Relaxed crystal structures

La3Si5 (P-62c), relaxed in r2SCAN:
{"group": "P-62c", "cell": {"a": 7.035, "c": 8.794}, "sites": [["La", "6g", 0.3337, 0, 0], ["Si", "2b", 0, 0, 0.25], ["Si", "2c", "1/3", "2/3", 0.25], ["Si", "6h", 0.3446, 0.3291, 0.25]]}

LaNiSi (I41md), relaxed in r2SCAN:
{"group": "I4_1md", "cell": {"a": 4.188, "c": 13.962}, "sites": [["La", "4a", 0, 0, 0], ["Ni", "4a", 0, 0, 0.41], ["Si", "4a", 0, 0, 0.5794]]}

LaAg2Si2 (I4/mmm), relaxed in r2SCAN:
{"group": "I4/mmm", "cell": {"a": 4.31, "c": 10.636}, "sites": [["La", "2a", 0, 0, 0], ["Ag", "4d", 0, 0.5, 0.25], ["Si", "4e", 0, 0, 0.3899]]}

LaAg2Si2 (I4/mmm), relaxed in PBEsol:
{"group": "I4/mmm", "cell": {"a": 4.26, "c": 10.515}, "sites": [["La", "2a", 0, 0, 0], ["Ag", "4d", 0, 0.5, 0.25], ["Si", "4e", 0, 0, 0.3887]]}

La2InSi2 (Pbam), relaxed in r2SCAN:
{"group": "Pbam", "cell": {"a": 7.707, "b": 14.966, "c": 4.441}, "sites": [["La", "4g", 0.1126, 0.2174, 0], ["La", "4g", 0.2495, 0.9651, 0], ["In", "4h", 0.0656, 0.6247, 0.5], ["Si", "4h", 0.0502, 0.0754, 0.5], ["Si", "4h", 0.1752, 0.8159, 0.5]]}

La3Ni4Si4 (Immm), relaxed in r2SCAN:
{"group": "Immm", "cell": {"a": 4.099, "b": 4.216, "c": 23.513}, "sites": [["La", "2a", 0, 0, 0], ["La", "4j", 0.5, 0, 0.15], ["Ni", "4i", 0, 0, 0.2481], ["Ni", "4j", 0.5, 0, 0.3995], ["Si", "4i", 0, 0, 0.4477], ["Si", "4j", 0.5, 0, 0.2981]]}

LaRe2Si2 (Imma), relaxed in r2SCAN:
{"group": "Imma", "cell": {"a": 4.153, "b": 4.247, "c": 21.004}, "sites": [["La", "4e", 0, 0.25, 0.1622], ["Re", "4e", 0, 0.25, 0.462], ["Re", "4e", 0, 0.25, 0.965], ["Si", "4e", 0, 0.25, 0.6025], ["Si", "4e", 0, 0.25, 0.7215]]}

LaAu2Si2 (I4/mmm), relaxed in r2SCAN:
{"group": "I4/mmm", "cell": {"a": 4.374, "c": 10.232}, "sites": [["La", "2a", 0, 0, 0], ["Au", "4d", 0, 0.5, 0.25], ["Si", "4e", 0, 0, 0.3844]]}
